Relaxed structures from a DFT study of an adatom of Bi on free-standing monolayer 2H-MoTe2

They can include metastable forms and reference structures, such as a clean host or a free molecule. Learned potentials proposed many of the starting structures, and made any amorphous part.

A slab (BiMo36Te72, charge +2, net moment 1 μB), relaxed in r2SCAN+rVV10:
109
Lattice="21.2375 0 0 -10.6187 18.3922 0 0 0 20" pbc="T T F"
Te 3.557 2.049 7.075
Te 7.082 2.044 7.081
Te 10.62 2.044 7.064
Te 14.156 2.044 7.078
Te 17.683 2.049 7.073
Te 0.001 2.05 7.064
Te -1.776 5.099 7.076
Te 1.778 5.098 7.078
Te 5.317 5.107 7.063
Te 8.852 5.104 7.059
Te 12.387 5.104 7.059
Te 15.922 5.107 7.062
Te -3.539 8.171 7.063
Te 0.001 8.169 7.062
Te 3.542 8.171 7.063
Te 7.08 8.167 7.059
Te 10.62 8.165 7.055
Te 14.16 8.167 7.058
Te -5.31 11.236 7.065
Te -1.77 11.243 7.067
Te 1.773 11.243 7.068
Te 5.313 11.236 7.066
Te 8.849 11.226 7.068
Te 12.391 11.227 7.069
Te -7.082 14.296 7.08
Te -3.552 14.318 7.089
Te 0.002 14.312 7.072
Te 3.554 14.318 7.087
Te 7.086 14.296 7.083
Te 10.62 14.278 7.063
Te -8.829 17.368 7.142
Te -5.304 17.387 7.087
Te -1.767 17.375 7.072
Te 1.769 17.375 7.073
Te 5.308 17.388 7.088
Te 8.831 17.367 7.137
Mo 3.591 0.05 8.907
Mo 10.62 0.007 8.87
Mo 14.149 0 8.882
Mo -0.005 0.053 8.881
Mo 17.656 0.05 8.905
Mo 1.778 3.04 8.878
Mo 19.461 3.042 8.876
Mo 5.313 3.08 8.879
Mo 8.857 3.068 8.866
Mo 12.383 3.068 8.865
Mo 15.925 3.078 8.877
Mo 0.001 6.125 8.864
Mo 3.554 6.127 8.864
Mo 7.085 6.126 8.859
Mo 10.619 6.128 8.856
Mo 14.155 6.127 8.858
Mo 17.687 6.127 8.863
Mo -1.768 9.192 8.859
Mo 1.771 9.192 8.859
Mo 5.314 9.191 8.86
Mo 8.852 9.182 8.858
Mo 12.388 9.181 8.858
Mo 15.925 9.191 8.859
Mo 10.618 12.241 8.872
Mo -3.546 12.257 8.866
Mo 0.001 12.265 8.864
Mo 3.549 12.259 8.866
Mo 7.082 12.251 8.872
Mo 14.16 12.253 8.872
Mo -5.337 15.346 8.887
Mo -1.766 15.338 8.873
Mo 1.77 15.337 8.872
Mo 5.338 15.345 8.887
Mo 8.876 15.261 8.893
Mo 12.367 15.254 8.892
Mo -3.529 18.39 8.883
Te -8.846 17.333 10.599
Te 8.847 17.33 10.613
Te 10.62 2.05 10.667
Te -0.001 2.078 10.687
Te 3.568 2.088 10.698
Te 7.096 2.055 10.669
Te 14.144 2.056 10.669
Te 17.672 2.088 10.696
Te -1.777 5.115 10.656
Te 1.778 5.114 10.656
Te 5.324 5.128 10.67
Te 8.855 5.112 10.659
Te 12.385 5.112 10.658
Te 15.916 5.127 10.667
Te -3.539 8.175 10.656
Te 0.001 8.174 10.657
Te 3.541 8.175 10.657
Te 7.082 8.167 10.656
Te 10.62 8.162 10.657
Te 14.158 8.166 10.656
Te -5.304 11.223 10.665
Te -1.768 11.237 10.658
Te 1.771 11.237 10.657
Te 5.307 11.224 10.665
Te 8.846 11.206 10.664
Te 12.394 11.207 10.662
Te 10.621 14.241 10.703
Te -7.068 14.27 10.686
Te -3.54 14.305 10.661
Te 0.002 14.303 10.666
Te 3.543 14.305 10.663
Te 7.071 14.27 10.684
Te -5.271 17.378 10.694
Te -1.753 17.372 10.676
Te 1.757 17.373 10.675
Te 5.275 17.381 10.691
Bi 10.634 17.421 12.945

A slab (BiMo36Te72, net moment 3 μB), relaxed in r2SCAN+rVV10:
109
Lattice="21.2375 0 0 -10.6187 18.3922 0 0 0 20" pbc="T T F"
Te 0 2.044 6.739
Te 3.544 2.043 6.726
Te 7.082 2.044 6.726
Te 10.619 2.044 6.726
Te 14.156 2.043 6.726
Te 17.7 2.044 6.739
Te -1.769 5.104 6.736
Te 1.771 5.113 6.726
Te 5.31 5.11 6.728
Te 8.85 5.11 6.727
Te 12.389 5.11 6.727
Te 15.929 5.113 6.727
Te -3.538 8.172 6.731
Te 0 8.172 6.732
Te 3.54 8.176 6.727
Te 7.08 8.175 6.726
Te 10.62 8.175 6.726
Te 14.159 8.176 6.727
Te -5.308 11.24 6.728
Te -1.769 11.239 6.729
Te 1.77 11.24 6.728
Te 5.309 11.239 6.726
Te 8.85 11.24 6.727
Te 12.391 11.239 6.726
Te -7.08 14.307 6.729
Te -3.539 14.306 6.728
Te 0.002 14.306 6.728
Te 3.542 14.307 6.73
Te 7.077 14.303 6.725
Te 10.623 14.303 6.724
Te -8.853 17.374 6.735
Te -5.311 17.372 6.73
Te -1.769 17.371 6.728
Te 1.773 17.371 6.73
Te 5.315 17.374 6.735
Te 8.85 17.373 6.739
Mo 0.001 0.001 8.536
Mo 3.539 0.002 8.526
Mo 7.081 0.001 8.522
Mo 10.62 0.001 8.522
Mo 14.16 0.002 8.526
Mo 17.699 0.001 8.537
Mo -1.769 3.065 8.537
Mo 1.782 3.072 8.517
Mo 5.313 3.065 8.521
Mo 8.85 3.066 8.521
Mo 12.387 3.065 8.521
Mo 15.919 3.072 8.517
Mo -3.539 6.13 8.527
Mo 0.002 6.129 8.527
Mo 3.541 6.134 8.522
Mo 7.081 6.132 8.521
Mo 10.619 6.132 8.521
Mo 14.158 6.134 8.521
Mo -5.309 9.196 8.523
Mo -1.769 9.196 8.525
Mo 1.771 9.197 8.523
Mo 5.31 9.197 8.522
Mo 8.85 9.196 8.521
Mo 12.389 9.197 8.521
Mo -7.078 12.261 8.522
Mo -3.539 12.262 8.522
Mo 0.001 12.262 8.523
Mo 3.541 12.261 8.522
Mo 7.078 12.26 8.52
Mo 10.622 12.26 8.52
Mo -8.85 15.328 8.525
Mo -5.308 15.327 8.523
Mo -1.769 15.327 8.522
Mo 1.771 15.328 8.524
Mo 5.313 15.328 8.526
Mo 8.85 15.315 8.516
Te 0.011 2.049 10.322
Te 3.545 2.047 10.318
Te 7.082 2.044 10.317
Te 10.619 2.044 10.317
Te 14.155 2.047 10.318
Te 17.689 2.049 10.323
Te -1.769 5.112 10.327
Te 1.776 5.112 10.319
Te 5.311 5.11 10.315
Te 8.85 5.11 10.316
Te 12.388 5.11 10.315
Te 15.924 5.112 10.319
Te -3.54 8.176 10.319
Te 0.002 8.175 10.319
Te 3.542 8.176 10.317
Te 7.081 8.175 10.316
Te 10.619 8.175 10.316
Te 14.158 8.176 10.317
Te -5.309 11.24 10.316
Te -1.769 11.241 10.318
Te 1.771 11.24 10.317
Te 5.31 11.239 10.317
Te 8.85 11.239 10.314
Te 12.39 11.239 10.316
Te -7.078 14.304 10.317
Te -3.538 14.305 10.317
Te 0.001 14.305 10.317
Te 3.541 14.305 10.318
Te 7.081 14.3 10.318
Te 10.62 14.3 10.317
Te -8.845 17.369 10.326
Te -5.307 17.371 10.317
Te -1.769 17.371 10.316
Te 1.77 17.371 10.318
Te 5.308 17.369 10.326
Te 8.85 17.359 10.321
Bi 19.478 1.017 13.276

A slab (BiMo36Te72, net moment 3 μB), relaxed in r2SCAN+rVV10:
109
Lattice="21.2375 0 0 -10.6187 18.3922 0 0 0 20" pbc="T T F"
Te -0.001 2.044 6.623
Te 3.54 2.041 6.629
Te 7.081 2.043 6.623
Te 10.619 2.043 6.624
Te 14.158 2.043 6.624
Te 17.697 2.043 6.625
Te -1.77 5.109 6.624
Te 1.769 5.108 6.624
Te 5.31 5.108 6.624
Te 8.849 5.109 6.624
Te 12.389 5.109 6.624
Te 15.928 5.109 6.624
Te -3.539 8.174 6.624
Te 0 8.174 6.624
Te 3.54 8.173 6.625
Te 7.08 8.174 6.623
Te 10.619 8.174 6.623
Te 14.159 8.174 6.624
Te -5.309 11.239 6.625
Te -1.769 11.239 6.624
Te 1.77 11.239 6.624
Te 5.31 11.239 6.624
Te 8.849 11.239 6.623
Te 12.389 11.239 6.624
Te -7.079 14.303 6.623
Te -3.54 14.304 6.625
Te -0.001 14.305 6.625
Te 3.54 14.305 6.624
Te 7.08 14.305 6.625
Te 10.62 14.304 6.624
Te -8.848 17.37 6.629
Te -5.31 17.371 6.629
Te -1.769 17.371 6.624
Te 1.77 17.37 6.624
Te 5.309 17.37 6.624
Te 8.849 17.371 6.624
Mo -0.004 0.003 8.418
Mo 3.54 -0.001 8.426
Mo 7.083 0.003 8.419
Mo 10.62 -0.001 8.419
Mo 14.158 0 8.419
Mo 17.697 -0.001 8.419
Mo -1.77 3.065 8.419
Mo 1.765 3.066 8.418
Mo 5.314 3.066 8.418
Mo 8.85 3.065 8.419
Mo 12.389 3.065 8.418
Mo 15.928 3.065 8.419
Mo -3.54 6.131 8.419
Mo 0 6.131 8.419
Mo 3.54 6.128 8.419
Mo 7.08 6.131 8.418
Mo 10.619 6.131 8.418
Mo 14.158 6.13 8.418
Mo -5.309 9.195 8.418
Mo -1.769 9.196 8.419
Mo 1.77 9.195 8.419
Mo 5.31 9.195 8.418
Mo 8.849 9.196 8.418
Mo 12.389 9.195 8.418
Mo -7.079 12.26 8.419
Mo -3.538 12.26 8.419
Mo 0 12.26 8.419
Mo 3.54 12.261 8.419
Mo 7.08 12.261 8.418
Mo 10.618 12.26 8.418
Mo -8.847 15.321 8.418
Mo -5.311 15.322 8.419
Mo -1.771 15.327 8.42
Mo 1.77 15.327 8.419
Mo 5.309 15.327 8.419
Mo 8.851 15.328 8.419
Te -0.003 2.045 10.217
Te 3.54 2.047 10.212
Te 7.083 2.045 10.217
Te 10.62 2.044 10.213
Te 14.158 2.043 10.213
Te 17.697 2.043 10.213
Te -1.77 5.109 10.213
Te 1.769 5.109 10.214
Te 5.311 5.109 10.214
Te 8.85 5.109 10.213
Te 12.389 5.109 10.213
Te 15.928 5.109 10.213
Te -3.539 8.174 10.213
Te 0 8.174 10.213
Te 3.54 8.173 10.212
Te 7.08 8.174 10.213
Te 10.619 8.174 10.213
Te 14.158 8.174 10.213
Te -5.309 11.238 10.213
Te -1.769 11.239 10.214
Te 1.77 11.239 10.213
Te 5.31 11.239 10.213
Te 8.849 11.239 10.213
Te 12.388 11.238 10.213
Te -7.079 14.301 10.218
Te -3.539 14.303 10.214
Te 0 14.305 10.213
Te 3.54 14.304 10.213
Te 7.08 14.305 10.213
Te 10.619 14.303 10.214
Te -8.853 17.367 10.212
Te -5.305 17.368 10.212
Te -1.768 17.371 10.215
Te 1.771 17.37 10.214
Te 5.309 17.37 10.214
Te 8.847 17.371 10.214
Bi 3.528 0.004 13.377

A slab (BiMo36Te72, net moment 1 μB), relaxed in r2SCAN+rVV10:
109
Lattice="21.2375 0 0 -10.6187 18.3922 0 0 0 20" pbc="T T F"
Te 7.08 2.044 6.895
Te 10.621 2.044 6.886
Te 14.159 2.044 6.886
Te 17.7 2.044 6.894
Te -0.005 2.063 6.863
Te 3.547 2.063 6.866
Te -1.77 5.116 6.887
Te 1.771 5.108 6.902
Te 5.312 5.116 6.887
Te 8.851 5.111 6.887
Te 12.39 5.11 6.893
Te 15.93 5.111 6.887
Te -3.537 8.177 6.897
Te 0.002 8.177 6.893
Te 3.54 8.177 6.893
Te 7.079 8.177 6.897
Te 10.62 8.175 6.889
Te 14.161 8.175 6.889
Te -5.304 11.236 6.887
Te -1.768 11.242 6.894
Te 1.771 11.241 6.9
Te 5.31 11.241 6.893
Te 8.847 11.236 6.888
Te 12.39 11.242 6.901
Te -7.07 14.296 6.873
Te -3.543 14.308 6.905
Te 0.001 14.304 6.891
Te 3.541 14.304 6.891
Te 7.084 14.306 6.903
Te 10.612 14.295 6.874
Te -8.846 17.37 6.926
Te -5.291 17.366 6.859
Te -1.762 17.369 6.885
Te 1.771 17.369 6.894
Te 5.306 17.369 6.886
Te 8.833 17.366 6.859
Mo 3.612 0.033 8.661
Mo 10.618 0.004 8.683
Mo 14.162 0.004 8.684
Mo 21.17 0.035 8.657
Mo 1.77 3.044 8.68
Mo -1.758 3.073 8.68
Mo 5.3 3.076 8.681
Mo 8.857 3.069 8.682
Mo 12.39 3.062 8.683
Mo 15.924 3.069 8.682
Mo -3.539 6.128 8.686
Mo -0.006 6.135 8.687
Mo 3.549 6.135 8.688
Mo 7.082 6.128 8.686
Mo 10.617 6.133 8.684
Mo 14.163 6.133 8.684
Mo -5.312 9.199 8.687
Mo -1.764 9.2 8.689
Mo 1.771 9.193 8.69
Mo 5.307 9.199 8.69
Mo 8.854 9.198 8.687
Mo 12.39 9.189 8.685
Mo -7.061 12.269 8.684
Mo -3.542 12.253 8.689
Mo -0.002 12.265 8.69
Mo 3.545 12.265 8.69
Mo 7.084 12.253 8.689
Mo 10.604 12.267 8.685
Mo -5.331 15.345 8.685
Mo -1.762 15.334 8.686
Mo 1.771 15.323 8.687
Mo 5.304 15.333 8.686
Mo 8.87 15.343 8.683
Mo 12.392 15.26 8.678
Mo -3.54 18.376 8.677
Mo 7.083 18.378 8.678
Te -8.845 17.378 10.35
Te -0.006 2.042 10.485
Te 3.549 2.045 10.485
Te 7.08 2.042 10.466
Te 10.62 2.045 10.479
Te 14.16 2.045 10.48
Te 17.7 2.042 10.467
Te -1.771 5.109 10.482
Te 1.771 5.099 10.469
Te 5.314 5.11 10.484
Te 8.852 5.108 10.481
Te 12.39 5.109 10.475
Te 15.929 5.108 10.481
Te -3.539 8.174 10.478
Te 0.001 8.174 10.486
Te 3.541 8.174 10.486
Te 7.081 8.174 10.478
Te 10.621 8.173 10.482
Te 14.159 8.173 10.482
Te -5.307 11.237 10.487
Te -1.77 11.242 10.486
Te 1.771 11.241 10.481
Te 5.312 11.242 10.486
Te 8.849 11.236 10.487
Te 12.391 11.242 10.469
Te -7.074 14.299 10.495
Te -3.546 14.313 10.471
Te 0 14.308 10.485
Te 3.542 14.308 10.485
Te 7.088 14.312 10.471
Te 10.615 14.298 10.493
Te -5.306 17.379 10.492
Te -1.768 17.374 10.481
Te 1.771 17.373 10.476
Te 5.311 17.374 10.48
Te 8.851 17.379 10.49
Bi -8.856 17.333 13.141

A slab (BiMo36Te72, charge +1, net moment 2 μB), relaxed in r2SCAN+rVV10:
109
Lattice="21.2375 0 0 -10.6187 18.3922 0 0 0 20" pbc="T T F"
Te 7.083 2.045 6.883
Te 10.621 2.045 6.865
Te 14.156 2.045 6.865
Te 17.694 2.045 6.882
Te -0.012 2.06 6.853
Te 3.551 2.06 6.854
Te -1.776 5.114 6.866
Te 1.77 5.102 6.886
Te 5.315 5.114 6.866
Te 8.852 5.11 6.865
Te 12.389 5.109 6.871
Te 15.925 5.11 6.865
Te -3.541 8.174 6.873
Te 0 8.173 6.868
Te 3.54 8.173 6.868
Te 7.08 8.173 6.873
Te 10.62 8.171 6.865
Te 14.158 8.171 6.865
Te -5.308 11.232 6.866
Te -1.771 11.239 6.868
Te 1.77 11.239 6.875
Te 5.311 11.239 6.868
Te 8.848 11.232 6.866
Te 12.389 11.235 6.883
Te -7.071 14.287 6.854
Te -3.545 14.308 6.886
Te -0.001 14.305 6.868
Te 3.54 14.305 6.868
Te 7.085 14.308 6.886
Te 10.61 14.287 6.854
Te -8.849 17.371 6.935
Te -5.289 17.372 6.854
Te -1.762 17.372 6.866
Te 1.77 17.371 6.873
Te 5.302 17.372 6.865
Te 8.829 17.372 6.853
Mo 3.621 0.046 8.663
Mo 10.617 0.006 8.665
Mo 14.16 0.006 8.665
Mo 21.156 0.046 8.663
Mo 1.77 3.033 8.669
Mo -1.761 3.078 8.669
Mo 5.301 3.078 8.669
Mo 8.86 3.071 8.666
Mo 12.389 3.062 8.664
Mo 15.917 3.071 8.665
Mo -0.012 6.131 8.667
Mo 3.552 6.131 8.667
Mo 7.084 6.126 8.666
Mo 10.616 6.132 8.664
Mo 14.161 6.132 8.664
Mo 17.694 6.126 8.665
Mo -1.767 9.197 8.666
Mo 1.77 9.189 8.666
Mo 5.307 9.197 8.666
Mo 8.855 9.194 8.666
Mo 12.389 9.183 8.666
Mo 15.922 9.194 8.666
Mo -3.545 12.25 8.667
Mo 7.084 12.25 8.667
Mo -7.064 12.262 8.67
Mo -0.006 12.264 8.666
Mo 3.545 12.264 8.666
Mo 10.604 12.262 8.67
Mo 12.388 15.234 8.663
Mo -5.336 15.342 8.669
Mo -1.763 15.336 8.667
Mo 1.77 15.323 8.665
Mo 5.302 15.336 8.667
Mo 8.876 15.342 8.669
Mo -3.532 18.378 8.669
Mo 7.072 18.378 8.669
Te -8.849 17.371 10.278
Te 1.77 5.105 10.449
Te -3.543 14.306 10.449
Te 7.082 14.307 10.449
Te 7.088 2.048 10.452
Te 10.623 2.046 10.464
Te 14.154 2.046 10.464
Te 17.689 2.048 10.452
Te -0.014 2.064 10.478
Te 3.553 2.064 10.479
Te -1.778 5.118 10.468
Te 5.317 5.118 10.468
Te 8.854 5.111 10.464
Te 12.389 5.108 10.456
Te 15.924 5.11 10.464
Te -3.541 8.173 10.457
Te 0 8.174 10.464
Te 3.54 8.174 10.464
Te 7.08 8.173 10.457
Te 10.619 8.169 10.464
Te 14.158 8.169 10.464
Te -5.305 11.228 10.468
Te -1.769 11.238 10.464
Te 1.77 11.239 10.456
Te 5.309 11.239 10.464
Te 8.844 11.228 10.468
Te 12.389 11.23 10.453
Te -7.068 14.283 10.479
Te 0.001 14.305 10.463
Te 3.539 14.305 10.463
Te 10.608 14.283 10.479
Te -5.284 17.372 10.479
Te -1.757 17.372 10.468
Te 1.77 17.371 10.457
Te 5.297 17.372 10.467
Te 8.824 17.372 10.478
Bi -8.853 17.364 13.147

A slab (BiMo36Te72, charge +1), relaxed in r2SCAN+rVV10:
109
Lattice="21.2375 0 0 -10.6187 18.3922 0 0 0 20" pbc="T T F"
Te 14.148 2.05 7.036
Te 17.693 2.058 7.043
Te 15.923 5.118 7.042
Te -3.538 8.174 7.045
Te 14.149 8.175 7.049
Te -5.312 11.233 7.045
Te -1.765 11.237 7.041
Te -7.067 14.298 7.027
Te -3.535 14.311 7.044
Te 0.002 14.304 7.044
Te -1.775 17.378 7.049
Te 1.76 17.371 7.041
Te 5.294 17.368 7.043
Te 8.827 17.383 7.035
Te 0 2.045 7.072
Te 3.551 2.033 7.091
Te 7.075 2.048 7.075
Te 10.61 2.05 7.051
Te -1.766 5.111 7.051
Te 1.778 5.093 7.083
Te 5.313 5.106 7.08
Te 8.845 5.111 7.067
Te 12.379 5.114 7.051
Te 0.01 8.168 7.058
Te 3.551 8.168 7.073
Te 7.084 8.174 7.08
Te 10.613 8.176 7.076
Te 1.78 11.235 7.057
Te 5.328 11.24 7.082
Te 8.864 11.236 7.092
Te 12.374 11.233 7.071
Te 3.54 14.302 7.051
Te 7.078 14.304 7.072
Te 10.609 14.295 7.115
Te -8.845 17.384 7.115
Te -5.31 17.386 7.07
Mo 10.615 0.003 8.842
Mo 14.146 0.008 8.833
Mo 17.678 0.012 8.834
Mo 12.385 3.068 8.841
Mo 15.916 3.073 8.834
Mo -3.541 6.131 8.841
Mo 14.155 6.133 8.843
Mo -1.769 9.197 8.841
Mo 15.925 9.19 8.841
Mo -7.08 12.267 8.842
Mo -3.537 12.261 8.834
Mo 0 12.261 8.841
Mo -5.314 15.326 8.841
Mo -1.766 15.333 8.84
Mo 1.769 15.329 8.841
Mo 3.577 0.006 8.905
Mo 21.168 -0.001 8.865
Mo 1.775 3.042 8.882
Mo -1.777 3.074 8.853
Mo 5.312 3.068 8.883
Mo 8.851 3.068 8.861
Mo -0.004 6.126 8.858
Mo 3.546 6.128 8.875
Mo 7.084 6.128 8.873
Mo 10.618 6.128 8.862
Mo 1.775 9.194 8.857
Mo 5.315 9.193 8.874
Mo 8.849 9.193 8.884
Mo 12.396 9.19 8.866
Mo 10.632 12.227 8.906
Mo 3.542 12.268 8.857
Mo 7.102 12.269 8.882
Mo -8.794 15.296 8.852
Mo 5.299 15.329 8.853
Mo 8.815 15.388 8.865
Mo -3.531 18.389 8.865
Te 10.627 2.042 10.644
Te 14.153 2.047 10.633
Te 17.674 2.057 10.635
Te -1.782 5.116 10.649
Te 12.394 5.103 10.645
Te 15.924 5.11 10.635
Te -3.539 8.175 10.636
Te -0.005 8.177 10.646
Te 14.172 8.163 10.649
Te -5.301 11.236 10.631
Te -1.77 11.241 10.634
Te 1.766 11.243 10.646
Te -7.045 14.286 10.649
Te -3.531 14.301 10.631
Te 0 14.305 10.635
Te 3.528 14.313 10.649
Te 10.61 14.352 10.624
Te -8.893 17.355 10.624
Te -1.752 17.365 10.648
Te 1.767 17.374 10.634
Te 5.286 17.385 10.635
Te -0.026 2.049 10.662
Te 7.095 2.042 10.665
Te 3.555 2.06 10.689
Te 1.764 5.107 10.662
Te 5.316 5.116 10.674
Te 8.857 5.105 10.664
Te 3.536 8.177 10.665
Te 7.076 8.166 10.674
Te 10.628 8.162 10.666
Te 5.308 11.246 10.661
Te 8.842 11.219 10.689
Te 12.424 11.217 10.672
Te 7.061 14.326 10.662
Te -5.271 17.351 10.671
Te 8.786 17.407 10.667
Bi 11.457 15.866 12.973

A slab (BiMo36Te72, charge +1, net moment 4 μB), relaxed in r2SCAN+rVV10:
109
Lattice="21.2375 0 0 -10.6187 18.3922 0 0 0 20" pbc="T T F"
Te 10.621 2.046 6.939
Te 14.161 2.044 6.932
Te 0.006 2.06 6.918
Te 3.56 2.124 6.853
Te 7.078 2.064 6.942
Te -1.773 5.114 6.929
Te 5.321 5.131 6.94
Te 8.856 5.114 6.932
Te 12.394 5.105 6.934
Te 15.929 5.105 6.933
Te -3.539 8.168 6.934
Te -0.001 8.178 6.934
Te 3.538 8.182 6.932
Te 7.075 8.178 6.935
Te 10.618 8.164 6.933
Te 14.158 8.168 6.938
Te -5.312 11.231 6.945
Te -1.771 11.236 6.941
Te 1.77 11.241 6.937
Te 5.304 11.24 6.933
Te 8.838 11.22 6.938
Te 12.371 11.226 6.943
Te -3.508 14.285 6.904
Te 0.001 14.309 6.943
Te 3.538 14.306 6.934
Te 10.57 14.252 6.862
Te -1.769 17.377 6.943
Te 1.774 17.373 6.934
Te 5.305 17.372 6.929
Te 8.841 17.36 6.917
Te 17.708 2.038 6.955
Te 1.768 5.111 6.962
Te -7.06 14.285 6.953
Te 7.082 14.308 6.962
Te -5.296 17.357 6.967
Te -8.802 17.346 7.062
Mo 7.094 0.028 8.738
Mo 10.628 -0.001 8.733
Mo 14.163 0.003 8.732
Mo 21.147 0.055 8.725
Mo 3.648 0.239 8.736
Mo 1.798 3.028 8.737
Mo -1.742 3.082 8.735
Mo 5.29 3.084 8.738
Mo 8.85 3.078 8.734
Mo 12.394 3.064 8.731
Mo 15.924 3.067 8.732
Mo -0.021 6.14 8.734
Mo 3.552 6.148 8.735
Mo 7.094 6.141 8.733
Mo 10.625 6.126 8.732
Mo 14.162 6.125 8.731
Mo 17.698 6.124 8.732
Mo -5.304 9.185 8.733
Mo -1.772 9.19 8.733
Mo 1.769 9.196 8.733
Mo 5.303 9.201 8.733
Mo 8.849 9.181 8.733
Mo 12.38 9.184 8.734
Mo 7.074 12.244 8.735
Mo 14.144 12.235 8.739
Mo -3.538 12.276 8.735
Mo 0.001 12.261 8.733
Mo 3.541 12.265 8.733
Mo 10.594 12.266 8.738
Mo 12.267 15.115 8.736
Mo -5.233 15.264 8.737
Mo -1.787 15.32 8.735
Mo 1.774 15.333 8.732
Mo 5.294 15.342 8.734
Mo 8.901 15.326 8.737
Mo 7.08 18.361 8.735
Te -8.806 17.348 10.272
Te 10.623 2.046 10.525
Te 14.16 2.044 10.53
Te 17.703 2.041 10.511
Te 0.004 2.058 10.544
Te 7.083 2.068 10.53
Te -1.775 5.117 10.537
Te 1.766 5.114 10.509
Te 5.323 5.136 10.529
Te 8.858 5.115 10.533
Te 12.394 5.105 10.528
Te 15.928 5.106 10.53
Te -3.538 8.167 10.53
Te -0.001 8.179 10.532
Te 3.537 8.184 10.534
Te 7.075 8.178 10.53
Te 10.617 8.162 10.532
Te 14.159 8.166 10.527
Te -5.307 11.226 10.526
Te -1.768 11.235 10.525
Te 1.77 11.241 10.528
Te 5.302 11.24 10.534
Te 8.834 11.215 10.531
Te 12.371 11.22 10.529
Te -7.056 14.28 10.519
Te 0.003 14.308 10.523
Te 3.537 14.306 10.531
Te 7.078 14.308 10.508
Te -5.288 17.358 10.505
Te -1.762 17.376 10.527
Te 1.775 17.373 10.53
Te 5.301 17.372 10.537
Te 8.841 17.364 10.545
Te 3.562 2.132 10.621
Te 10.564 14.245 10.611
Te -3.504 14.283 10.567
Bi -8.992 17.417 13.147

A slab (BiMo36Te72, charge +1, net moment 2 μB), relaxed in HSE06:
109
Lattice="21.0747 0 0 -10.5374 18.2512 0 0 0 20" pbc="T T F"
Te -0.011 2.041 6.852
Te 3.523 2.04 6.852
Te 7.027 2.029 6.878
Te 10.539 2.03 6.857
Te 14.048 2.03 6.857
Te 17.56 2.029 6.878
Te -1.761 5.075 6.858
Te 1.756 5.061 6.881
Te 5.274 5.074 6.858
Te 8.784 5.07 6.857
Te 12.293 5.07 6.863
Te 15.803 5.07 6.856
Te -3.513 8.111 6.866
Te 0 8.11 6.859
Te 3.513 8.11 6.859
Te 7.026 8.111 6.866
Te 10.538 8.109 6.857
Te 14.049 8.109 6.857
Te -5.267 11.146 6.858
Te 8.779 11.147 6.858
Te -1.757 11.154 6.859
Te 1.756 11.153 6.867
Te 5.27 11.154 6.859
Te 12.294 11.151 6.878
Te -7.019 14.179 6.852
Te -3.52 14.2 6.881
Te -0.001 14.196 6.859
Te 3.514 14.196 6.859
Te 7.033 14.2 6.882
Te 10.532 14.179 6.852
Te -8.781 17.237 6.94
Te -5.252 17.24 6.852
Te -1.75 17.239 6.858
Te 1.756 17.238 6.866
Te 5.262 17.239 6.858
Te 8.765 17.24 6.852
Mo 10.534 0.006 8.65
Mo 12.293 3.037 8.648
Mo 7.029 6.078 8.65
Mo 10.533 6.086 8.648
Mo 14.054 6.086 8.648
Mo 17.558 6.078 8.65
Mo -1.752 9.128 8.649
Mo 1.756 9.118 8.649
Mo 5.264 9.128 8.65
Mo 15.799 9.125 8.65
Mo -0.007 12.171 8.649
Mo 3.519 12.171 8.649
Mo 1.756 15.204 8.65
Mo 3.591 0.045 8.66
Mo 14.053 0.006 8.65
Mo 20.995 0.046 8.659
Mo 1.756 3.009 8.658
Mo 8.793 3.048 8.651
Mo 15.794 3.048 8.651
Mo -1.746 3.057 8.657
Mo 5.258 3.056 8.657
Mo -0.013 6.086 8.652
Mo 3.526 6.086 8.652
Mo 8.788 9.125 8.65
Mo 12.294 9.112 8.651
Mo -7.007 12.168 8.657
Mo -3.517 12.155 8.652
Mo 7.03 12.155 8.653
Mo 10.519 12.169 8.657
Mo 12.294 15.117 8.659
Mo -5.297 15.226 8.658
Mo -1.748 15.22 8.652
Mo 5.26 15.22 8.653
Mo 8.81 15.226 8.659
Mo -3.505 18.235 8.657
Mo 7.017 18.235 8.657
Te -8.781 17.237 10.278
Te 7.034 2.033 10.43
Te 10.542 2.03 10.442
Te 14.045 2.03 10.442
Te 17.553 2.033 10.43
Te -1.764 5.082 10.447
Te 1.756 5.068 10.427
Te 5.277 5.082 10.447
Te 8.786 5.072 10.442
Te 12.294 5.07 10.432
Te 15.802 5.072 10.442
Te -3.513 8.111 10.433
Te 0 8.113 10.441
Te 3.513 8.113 10.441
Te 7.025 8.111 10.433
Te 10.537 8.106 10.442
Te 14.05 8.106 10.442
Te -5.262 11.14 10.447
Te 8.775 11.14 10.447
Te 12.294 11.142 10.43
Te -1.755 11.152 10.441
Te 1.756 11.153 10.431
Te 5.267 11.152 10.441
Te -3.514 14.196 10.427
Te 0.002 14.195 10.441
Te 3.511 14.195 10.441
Te 7.026 14.196 10.427
Te -1.742 17.238 10.447
Te 1.756 17.238 10.433
Te 5.254 17.238 10.447
Te -0.015 2.052 10.462
Te 3.527 2.052 10.462
Te -7.012 14.17 10.462
Te 10.524 14.17 10.462
Te -5.24 17.238 10.462
Te 8.753 17.239 10.462
Bi -8.775 17.238 13.148
